Relaxed structures from a DFT study of these cases:
- an inhibitor layer of trimethoxy(propyl)silane (bound by Si(nPr)(OMe)3 + H* → SiC5H13O2* + CH4O) on hydroxylated monoclinic ZrO2(-111), with 4.5 bridging OH per nm²
- a full inhibitor layer of trimethoxy(propyl)silane (bound by Si(nPr)(OMe)3 + H* → SiC5H13O2* + CH4O) on hydroxylated monoclinic ZrO2(-111), with 4.5 bridging OH per nm²

They can include metastable forms and reference structures, such as a clean host or a free molecule. Learned potentials proposed many of the starting structures, and made any amorphous part.

A slab (H12O78Zr36), relaxed in r2SCAN+rVV10 with the first 45 atoms held:
126
Lattice="11.9703 0 0 -4.9808 11.1149 0 0 0 30" pbc="T T F"
H 0.136 2.003 6.001
H 6.455 5.707 6.001
H 0.808 9.414 6
H 7.439 2.711 6.131
H 1.79 6.416 6.131
H -3.862 10.115 6.135
O -0.314 2.757 6.399
O 6.005 6.461 6.4
O 0.357 10.167 6.4
O 7.946 3.331 6.665
O 2.297 7.037 6.664
O -3.355 10.739 6.665
O 10.665 0.424 7.316
O 5.014 4.129 7.315
O -0.636 7.834 7.316
O 4.149 0.677 7.63
O 8.146 0.699 7.563
Zr 9.684 2.355 7.648
O -1.501 4.382 7.631
O 2.496 4.404 7.561
Zr 4.033 6.059 7.648
O -3.155 8.109 7.562
O 4.819 8.087 7.63
Zr -1.617 9.764 7.648
Zr 3.741 2.632 8.046
Zr -1.91 6.337 8.046
Zr 4.411 10.042 8.046
Zr 6.226 0.108 8.101
Zr 0.575 3.813 8.1
Zr 6.894 7.518 8.101
O 1.751 2.014 8.175
O 8.07 5.719 8.178
O 2.42 9.424 8.178
Zr 0.501 0.4 8.405
Zr 6.821 4.106 8.405
Zr 1.17 7.811 8.405
O 5.89 2.14 8.743
O 0.24 5.845 8.743
O 6.559 9.55 8.743
O -0.659 2.231 9.026
O 5.661 5.936 9.027
O 0.01 9.641 9.027
O 8.57 3.07 9.241
O 2.919 6.775 9.241
O -2.731 10.48 9.241
O 3.788 2.993 10.002
O -1.844 6.722 9.988
O 4.456 10.422 9.981
O 6.677 0.201 10.309
O 1.041 3.889 10.335
O 7.346 7.589 10.301
O 0.248 0.326 10.539
O 6.562 4.018 10.547
O 0.914 7.718 10.542
Zr 6.228 9.439 10.84
Zr 5.554 2.03 10.85
Zr -0.089 5.736 10.859
O -1.399 4.179 11.027
O 4.919 7.874 11.05
O 4.244 0.46 11.051
Zr 0.402 9.737 11.125
Zr -0.28 2.336 11.176
Zr 6.042 6.036 11.17
Zr 8.618 3.57 11.26
Zr 2.974 7.246 11.26
Zr -2.692 10.948 11.285
O 9.732 1.751 11.399
O 4.079 5.415 11.4
O -1.541 9.14 11.438
Zr 8.428 0.177 11.576
Zr 2.774 3.847 11.616
Zr -2.878 7.576 11.569
O 1.777 1.843 11.934
O 8.107 5.593 11.887
O 2.462 9.278 11.868
O 7.3 2.004 12.116
O 1.653 5.688 12.131
O -4.008 9.395 12.054
O 5.237 10.4 12.403
O 4.55 2.884 12.472
O -1.091 6.624 12.454
O 0.488 10.258 13.144
O -0.23 2.798 13.205
O 6.065 6.426 13.188
O 8.982 3.677 13.4
O 3.33 7.356 13.399
O -2.395 11.006 13.49
O 8.095 0.041 13.677
O 2.431 3.719 13.729
O -3.163 7.482 13.667
Zr 7.817 5.499 14.044
Zr 2.233 9.17 14.018
Zr 1.501 1.754 14.081
Zr 7.8 2.103 14.33
Zr 2.092 5.777 14.343
O 0.917 7.617 14.273
Zr 4.591 3.242 14.419
O 6.593 3.881 14.356
Zr -1.073 7.027 14.398
Zr -3.635 9.401 14.42
Zr 5.237 10.656 14.361
O 6.335 8.827 14.451
O 0.279 0.138 14.583
Zr -0.56 10.956 14.658
O 5.866 1.479 14.841
O 9.828 1.526 14.781
Zr -1.351 3.588 14.782
O 0.148 5.229 14.791
O 4.173 5.193 14.802
Zr 4.961 7.236 14.779
O -1.491 9.072 15.01
O 3.331 1.665 15.136
O -2.33 5.518 15.111
O 3.963 9.195 15.162
O 6.75 6.416 15.736
O 1.099 9.989 15.736
O 0.352 2.633 15.778
O 8.718 3.169 16.04
O 2.983 6.841 16.02
H 7.268 7.153 16.135
H 1.626 10.619 16.239
H 0.105 1.894 16.345
H 8.276 3.923 16.449
H 2.54 7.591 16.431
O -3.831 8.809 16.368
H -3.007 8.762 16.862
